Relaxed surfaces of AlMn4Fe3 (R-3m)

Miller indices refer to the conventional cell with roughly a = 8.3 Å, c = 5.1 Å. A slab's termination, or an adsorbate's site, needn't be the most stable one. Unless it was free, the lattice is the bulk crystal's, which may come from another functional.

A (10-11) slab (3 Al, 9 Fe and 12 Mn atoms, net moment 29.4 μB), relaxed in RPBE with the first 12 atoms held:
24
Lattice="4.9828 0 0 -1.6465 4.7029 0 0 0 24.5056" pbc="T T F"
Al 0.004 0.006 5.615
Mn 1.702 2.4 5.836
Fe 2.5 0.024 6.01
Fe -0.804 2.368 6.01
Mn 0.842 1.186 7.872
Fe 2.55 3.595 7.89
Mn 3.339 1.22 7.997
Mn 0.048 3.555 7.997
Mn 0.022 0.03 9.98
Fe 2.513 0.03 9.98
Fe -0.802 2.382 9.98
Al 1.69 2.382 9.98
Fe 0.857 1.208 12.034
Mn 3.349 1.217 12.026
Mn 0.042 3.563 12.026
Mn 2.534 3.571 12.039
Fe 2.549 0.013 14.052
Al 0.042 0.06 14.115
Mn 1.664 2.346 14.109
Fe -0.83 2.41 14.052
Mn 3.423 1.177 16.031
Mn -0.02 3.62 16.031
Fe 2.482 3.499 16.211
Mn 0.912 1.285 16.273

A (10-11) slab with C added as an adsorbate (9 Al, 1 C, 27 Fe and 36 Mn atoms, net moment 85.6 μB), relaxed in RPBE with the first 36 atoms held:
73
Lattice="-6.6293 4.7029 0 -1.6898 -9.4057 0 0 0 24.5056" pbc="T T F"
Mn -7.402 -3.411 5.739
Mn -2.42 -3.411 5.739
Mn -4.066 1.292 5.739
Fe -4.186 -5.9 5.8
Fe -5.832 -1.197 5.8
Fe -0.849 -1.197 5.8
Mn -3.244 -8.223 5.979
Mn -6.689 -5.779 5.979
Mn -1.706 -5.779 5.979
Mn -4.891 -3.52 5.979
Mn -3.352 -1.076 5.979
Mn -6.537 1.183 5.979
Mn -5.003 -7.052 7.902
Al -8.272 -4.637 7.9
Al -3.29 -4.637 7.9
Mn -6.649 -2.349 7.902
Mn -1.667 -2.349 7.902
Al -4.936 0.066 7.9
Fe -2.514 -6.99 7.957
Fe -5.766 -4.682 7.957
Fe -4.161 -2.287 7.957
Fe -7.413 0.02 7.957
Fe -2.43 0.02 7.957
Fe -5.807 2.416 7.957
Mn -3.315 -8.184 9.98
Mn -6.629 -5.833 9.98
Mn -4.138 -5.833 9.98
Mn -1.647 -5.833 9.98
Fe -7.453 -3.481 9.98
Mn -4.961 -3.481 9.98
Fe -2.47 -3.481 9.98
Mn -5.784 -1.13 9.98
Mn -3.293 -1.13 9.98
Mn -0.802 -1.13 9.98
Mn -6.608 1.221 9.98
Fe -4.116 1.221 9.98
Al -4.964 -7.032 12.047
Fe -2.473 -7.003 12.044
Mn -8.283 -4.659 12.018
Fe -5.787 -4.681 12.022
Mn -3.293 -4.66 12.04
Fe -4.125 -2.306 12.032
Fe -7.435 0.015 12.04
Mn -4.946 0.044 12.016
Fe -2.462 0.006 12.006
Fe -5.761 2.412 12.016
Al -6.618 -2.332 12.07
Al -1.626 -2.331 12.054
Mn -3.333 -8.183 13.934
Mn -6.588 1.239 13.945
Mn -6.58 -5.88 14.046
Mn -4.95 -3.495 13.989
Mn -3.243 -1.176 14.043
Mn -1.588 -5.882 14.129
Fe -4.094 -5.821 14.121
Fe -5.697 -1.094 14.114
Fe -0.741 -1.096 14.133
Mn -4.09 1.155 14.144
Mn -7.444 -3.596 14.164
Mn -2.429 -3.529 14.169
Fe -2.551 -7.37 15.986
Fe -4.075 -2.493 16.048
Fe -2.316 0.027 16.004
Fe -7.202 0.235 16.02
Fe -5.721 2.24 16.022
Fe -5.645 -4.668 16.054
Mn -6.528 -2.339 16.13
Mn -4.921 -7.069 16.167
Mn -1.558 -2.282 16.196
C -1.476 -5.982 16.421
Al -3.158 -4.841 16.386
Al -4.782 -0.116 16.417
Al -8.125 -4.83 16.471

A (10-11) slab (9 Al, 27 Fe and 36 Mn atoms, net moment 89.3 μB), relaxed in RPBE with the first 36 atoms held:
72
Lattice="-6.6293 4.7029 0 -1.6898 -9.4057 0 0 0 24.5056" pbc="T T F"
Mn -7.402 -3.411 5.739
Mn -2.42 -3.411 5.739
Mn -4.066 1.292 5.739
Fe -4.186 -5.9 5.8
Fe -5.832 -1.197 5.8
Fe -0.849 -1.197 5.8
Mn -3.244 -8.223 5.979
Mn -6.689 -5.779 5.979
Mn -1.706 -5.779 5.979
Mn -4.891 -3.52 5.979
Mn -3.352 -1.076 5.979
Mn -6.537 1.183 5.979
Mn -5.003 -7.052 7.902
Al -8.272 -4.637 7.9
Al -3.29 -4.637 7.9
Mn -6.649 -2.349 7.902
Mn -1.667 -2.349 7.902
Al -4.936 0.066 7.9
Fe -2.514 -6.99 7.957
Fe -5.766 -4.682 7.957
Fe -4.161 -2.287 7.957
Fe -7.413 0.02 7.957
Fe -2.43 0.02 7.957
Fe -5.807 2.416 7.957
Mn -3.315 -8.184 9.98
Mn -6.629 -5.833 9.98
Mn -4.138 -5.833 9.98
Mn -1.647 -5.833 9.98
Fe -7.453 -3.481 9.98
Mn -4.961 -3.481 9.98
Fe -2.47 -3.481 9.98
Mn -5.784 -1.13 9.98
Mn -3.293 -1.13 9.98
Mn -0.802 -1.13 9.98
Mn -6.608 1.221 9.98
Fe -4.116 1.221 9.98
Fe -2.473 -6.998 12.029
Mn -8.275 -4.656 12.03
Fe -5.786 -4.691 12.017
Mn -3.292 -4.656 12.03
Fe -4.119 -2.295 12.028
Fe -7.433 0.012 12.018
Mn -4.939 0.047 12.03
Fe -2.45 0.012 12.017
Fe -5.765 2.407 12.027
Al -4.964 -7.036 12.061
Al -6.611 -2.333 12.06
Al -1.628 -2.333 12.06
Mn -3.309 -8.182 13.944
Mn -4.956 -3.477 13.941
Mn -6.602 1.226 13.944
Mn -6.571 -5.89 14.055
Mn -1.588 -5.89 14.055
Fe -4.072 -5.808 14.146
Mn -3.233 -1.185 14.056
Fe -5.719 -1.106 14.147
Fe -0.735 -1.106 14.145
Mn -7.416 -3.56 14.167
Mn -2.433 -3.561 14.167
Mn -4.08 1.142 14.167
Fe -2.431 -7.276 16.008
Fe -5.574 -4.642 15.997
Fe -4.08 -2.576 16.008
Fe -7.221 0.058 15.997
Fe -2.237 0.062 16.001
Fe -5.726 2.127 16.01
Mn -4.887 -7.046 16.222
Mn -6.532 -2.344 16.218
Mn -1.55 -2.341 16.223
Al -8.054 -4.881 16.431
Al -3.074 -4.881 16.435
Al -4.72 -0.181 16.431

A (10-11) slab with O added as an adsorbate (9 Al, 27 Fe, 36 Mn and 1 O atoms, net moment 88.7 μB), relaxed in RPBE with the first 36 atoms held:
73
Lattice="-6.6293 4.7029 0 -1.6898 -9.4057 0 0 0 24.5056" pbc="T T F"
Al -8.315 -4.697 5.615
Al -3.332 -4.697 5.615
Al -4.979 0.006 5.615
Mn -4.97 -7.006 5.836
Mn -6.617 -2.303 5.836
Mn -1.634 -2.303 5.836
Fe -2.493 -7.038 6.01
Fe -5.819 -4.679 6.01
Fe -4.14 -2.335 6.01
Fe -7.465 0.024 6.01
Fe -2.482 0.024 6.01
Fe -5.786 2.368 6.01
Fe -4.122 -5.811 7.89
Mn -7.477 -3.517 7.872
Mn -2.495 -3.517 7.872
Fe -5.769 -1.108 7.89
Fe -0.786 -1.108 7.89
Mn -4.141 1.186 7.872
Mn -3.333 -8.186 7.997
Mn -6.624 -5.851 7.997
Mn -1.642 -5.851 7.997
Mn -4.98 -3.483 7.997
Mn -3.288 -1.148 7.997
Mn -6.626 1.22 7.997
Al -4.983 -7.024 9.98
Fe -2.491 -7.024 9.98
Mn -8.297 -4.672 9.98
Fe -5.806 -4.672 9.98
Mn -3.315 -4.672 9.98
Al -6.629 -2.321 9.98
Fe -4.138 -2.321 9.98
Al -1.647 -2.321 9.98
Fe -7.453 0.03 9.98
Mn -4.961 0.03 9.98
Fe -2.47 0.03 9.98
Fe -5.784 2.382 9.98
Mn -3.323 -8.188 12.018
Mn -6.635 -5.852 12.027
Mn -1.653 -5.852 12.026
Mn -4.137 -5.83 12.05
Fe -7.459 -3.5 12.028
Mn -4.971 -3.486 12.028
Fe -2.479 -3.502 12.049
Mn -5.784 -1.135 12.036
Mn -3.3 -1.148 12.024
Mn -0.811 -1.14 12.042
Mn -6.616 1.217 12.028
Fe -4.125 1.203 12.033
Fe -7.427 -0.005 14.039
Fe -2.448 0.013 14.034
Fe -2.517 -6.984 14.057
Fe -5.777 -4.684 14.051
Al -8.286 -4.635 14.099
Mn -6.662 -2.357 14.095
Mn -1.668 -2.363 14.129
Fe -4.165 -2.285 14.074
Al -4.957 0.081 14.11
Mn -3.33 2.349 14.1
Fe -5.829 2.409 14.069
Al -3.298 -4.637 14.157
Mn -3.292 -8.209 16.003
Mn -6.745 -5.747 16.03
Mn -4.955 -3.525 16.038
Mn -3.386 -1.005 16.037
Mn -1.755 -5.738 16.106
Mn -6.614 1.18 16.091
Fe -4.25 -5.923 16.193
Mn -7.471 -3.364 16.244
Fe -5.852 -1.205 16.166
Fe -0.876 -1.152 16.181
Mn -2.555 -3.292 16.318
Mn -4.151 1.333 16.261
O -1.277 -4.301 17.272

A (10-11) slab with O added as an adsorbate (9 Al, 27 Fe, 36 Mn and 1 O atoms, net moment 87.2 μB), relaxed in RPBE with the first 36 atoms held:
73
Lattice="-6.6293 4.7029 0 -1.6898 -9.4057 0 0 0 24.5056" pbc="T T F"
Al -8.315 -4.697 5.615
Al -3.332 -4.697 5.615
Al -4.979 0.006 5.615
Mn -4.97 -7.006 5.836
Mn -6.617 -2.303 5.836
Mn -1.634 -2.303 5.836
Fe -2.493 -7.038 6.01
Fe -5.819 -4.679 6.01
Fe -4.14 -2.335 6.01
Fe -7.465 0.024 6.01
Fe -2.482 0.024 6.01
Fe -5.786 2.368 6.01
Fe -4.122 -5.811 7.89
Mn -7.477 -3.517 7.872
Mn -2.495 -3.517 7.872
Fe -5.769 -1.108 7.89
Fe -0.786 -1.108 7.89
Mn -4.141 1.186 7.872
Mn -3.333 -8.186 7.997
Mn -6.624 -5.851 7.997
Mn -1.642 -5.851 7.997
Mn -4.98 -3.483 7.997
Mn -3.288 -1.148 7.997
Mn -6.626 1.22 7.997
Al -4.983 -7.024 9.98
Fe -2.491 -7.024 9.98
Mn -8.297 -4.672 9.98
Fe -5.806 -4.672 9.98
Mn -3.315 -4.672 9.98
Al -6.629 -2.321 9.98
Fe -4.138 -2.321 9.98
Al -1.647 -2.321 9.98
Fe -7.453 0.03 9.98
Mn -4.961 0.03 9.98
Fe -2.47 0.03 9.98
Fe -5.784 2.382 9.98
Mn -3.33 -8.185 12.036
Mn -6.628 -5.849 12.022
Mn -4.139 -5.832 12.04
Mn -1.646 -5.842 12.027
Fe -7.465 -3.501 12.038
Mn -4.976 -3.481 12.027
Fe -2.483 -3.496 12.035
Mn -5.789 -1.133 12.047
Mn -3.293 -1.143 12.02
Mn -0.8 -1.126 12.046
Mn -6.622 1.215 12.03
Fe -4.131 1.204 12.036
Fe -5.773 -4.7 14.046
Fe -4.159 -2.285 14.044
Fe -2.518 -6.976 14.067
Al -8.277 -4.62 14.138
Al -3.295 -4.641 14.116
Mn -6.662 -2.357 14.108
Mn -1.672 -2.352 14.104
Fe -7.434 0.01 14.066
Fe -2.445 0.002 14.057
Al -4.96 0.057 14.122
Mn -3.322 2.339 14.102
Fe -5.815 2.422 14.052
Mn -3.28 -8.227 15.994
Mn -6.694 -5.796 16.028
Mn -4.873 -3.527 16.004
Mn -3.372 -1.089 16.043
Mn -6.545 1.195 16.029
Mn -1.713 -5.731 16.086
Fe -4.182 -5.912 16.21
Mn -2.43 -3.424 16.243
Fe -5.86 -1.212 16.221
Fe -0.855 -1.193 16.204
Mn -4.077 1.275 16.266
Mn -7.447 -3.443 16.4
O -7.197 -1.803 17.36

A (10-11) slab with O added as an adsorbate (9 Al, 27 Fe, 36 Mn and 1 O atoms, net moment 86.9 μB), relaxed in RPBE with the first 36 atoms held:
73
Lattice="-6.6293 4.7029 0 -1.6898 -9.4057 0 0 0 24.5056" pbc="T T F"
Al -8.315 -4.697 5.615
Al -3.332 -4.697 5.615
Al -4.979 0.006 5.615
Mn -4.97 -7.006 5.836
Mn -6.617 -2.303 5.836
Mn -1.634 -2.303 5.836
Fe -2.493 -7.038 6.01
Fe -5.819 -4.679 6.01
Fe -4.14 -2.335 6.01
Fe -7.465 0.024 6.01
Fe -2.482 0.024 6.01
Fe -5.786 2.368 6.01
Fe -4.122 -5.811 7.89
Mn -7.477 -3.517 7.872
Mn -2.495 -3.517 7.872
Fe -5.769 -1.108 7.89
Fe -0.786 -1.108 7.89
Mn -4.141 1.186 7.872
Mn -3.333 -8.186 7.997
Mn -6.624 -5.851 7.997
Mn -1.642 -5.851 7.997
Mn -4.98 -3.483 7.997
Mn -3.288 -1.148 7.997
Mn -6.626 1.22 7.997
Al -4.983 -7.024 9.98
Fe -2.491 -7.024 9.98
Mn -8.297 -4.672 9.98
Fe -5.806 -4.672 9.98
Mn -3.315 -4.672 9.98
Al -6.629 -2.321 9.98
Fe -4.138 -2.321 9.98
Al -1.647 -2.321 9.98
Fe -7.453 0.03 9.98
Mn -4.961 0.03 9.98
Fe -2.47 0.03 9.98
Fe -5.784 2.382 9.98
Mn -3.33 -8.191 12.029
Mn -6.625 -5.857 12.022
Mn -1.644 -5.856 12.03
Mn -4.135 -5.836 12.044
Fe -7.463 -3.505 12.039
Mn -4.979 -3.485 12.017
Fe -2.486 -3.507 12.029
Mn -3.278 -1.144 12.028
Mn -6.622 1.221 12.021
Fe -4.128 1.197 12.037
Mn -5.786 -1.137 12.051
Mn -0.798 -1.129 12.056
Fe -5.756 -4.697 14.032
Fe -4.17 -2.3 14.035
Fe -7.411 0.011 14.044
Fe -2.531 -7.008 14.074
Al -8.257 -4.629 14.134
Al -3.284 -4.643 14.118
Mn -6.663 -2.373 14.137
Mn -1.675 -2.358 14.136
Fe -2.425 0.02 14.069
Al -4.939 0.053 14.122
Mn -3.318 2.334 14.108
Fe -5.815 2.406 14.052
Mn -6.638 -5.822 16
Mn -1.692 -5.79 15.995
Mn -4.925 -3.513 16.002
Mn -3.35 -1.116 16.019
Mn -6.563 1.192 16.035
Mn -3.351 -8.203 16.066
Fe -4.161 -5.884 16.221
Fe -5.827 -1.201 16.225
Fe -0.839 -1.128 16.243
Mn -2.428 -3.432 16.295
Mn -4.09 1.264 16.277
Mn -7.43 -3.416 16.467
O -0.576 0.38 17.339

A (10-11) slab (9 Al, 27 Fe and 36 Mn atoms, net moment 88.1 μB), relaxed in RPBE with the first 36 atoms held:
72
Lattice="-6.6293 4.7029 0 -1.6898 -9.4057 0 0 0 24.5056" pbc="T T F"
Al -8.315 -4.697 5.615
Al -3.332 -4.697 5.615
Al -4.979 0.006 5.615
Mn -4.97 -7.006 5.836
Mn -6.617 -2.303 5.836
Mn -1.634 -2.303 5.836
Fe -2.493 -7.038 6.01
Fe -5.819 -4.679 6.01
Fe -4.14 -2.335 6.01
Fe -7.465 0.024 6.01
Fe -2.482 0.024 6.01
Fe -5.786 2.368 6.01
Fe -4.122 -5.811 7.89
Mn -7.477 -3.517 7.872
Mn -2.495 -3.517 7.872
Fe -5.769 -1.108 7.89
Fe -0.786 -1.108 7.89
Mn -4.141 1.186 7.872
Mn -3.333 -8.186 7.997
Mn -6.624 -5.851 7.997
Mn -1.642 -5.851 7.997
Mn -4.98 -3.483 7.997
Mn -3.288 -1.148 7.997
Mn -6.626 1.22 7.997
Al -4.983 -7.024 9.98
Fe -2.491 -7.024 9.98
Mn -8.297 -4.672 9.98
Fe -5.806 -4.672 9.98
Mn -3.315 -4.672 9.98
Al -6.629 -2.321 9.98
Fe -4.138 -2.321 9.98
Al -1.647 -2.321 9.98
Fe -7.453 0.03 9.98
Mn -4.961 0.03 9.98
Fe -2.47 0.03 9.98
Fe -5.784 2.382 9.98
Mn -3.324 -8.191 12.026
Mn -6.628 -5.849 12.027
Mn -4.136 -5.838 12.045
Mn -1.645 -5.848 12.028
Fe -7.462 -3.499 12.04
Mn -4.971 -3.488 12.024
Fe -2.48 -3.499 12.039
Mn -5.782 -1.135 12.046
Mn -3.291 -1.145 12.027
Mn -0.8 -1.135 12.046
Mn -6.618 1.215 12.025
Fe -4.126 1.203 12.04
Fe -2.509 -7.009 14.054
Al -8.262 -4.654 14.124
Fe -5.757 -4.698 14.052
Al -3.279 -4.655 14.124
Mn -6.643 -2.369 14.117
Mn -1.661 -2.37 14.116
Fe -4.155 -2.306 14.056
Fe -7.403 0.003 14.051
Al -4.926 0.049 14.125
Fe -2.421 0.004 14.054
Mn -3.307 2.334 14.118
Fe -5.802 2.398 14.055
Mn -3.232 -8.247 16.035
Mn -6.671 -5.797 16.031
Mn -1.687 -5.802 16.03
Mn -4.881 -3.544 16.035
Mn -3.335 -1.098 16.035
Mn -6.527 1.16 16.034
Fe -4.172 -5.92 16.217
Fe -5.818 -1.217 16.22
Fe -0.837 -1.219 16.218
Mn -7.392 -3.43 16.286
Mn -2.409 -3.433 16.288
Mn -4.057 1.273 16.287
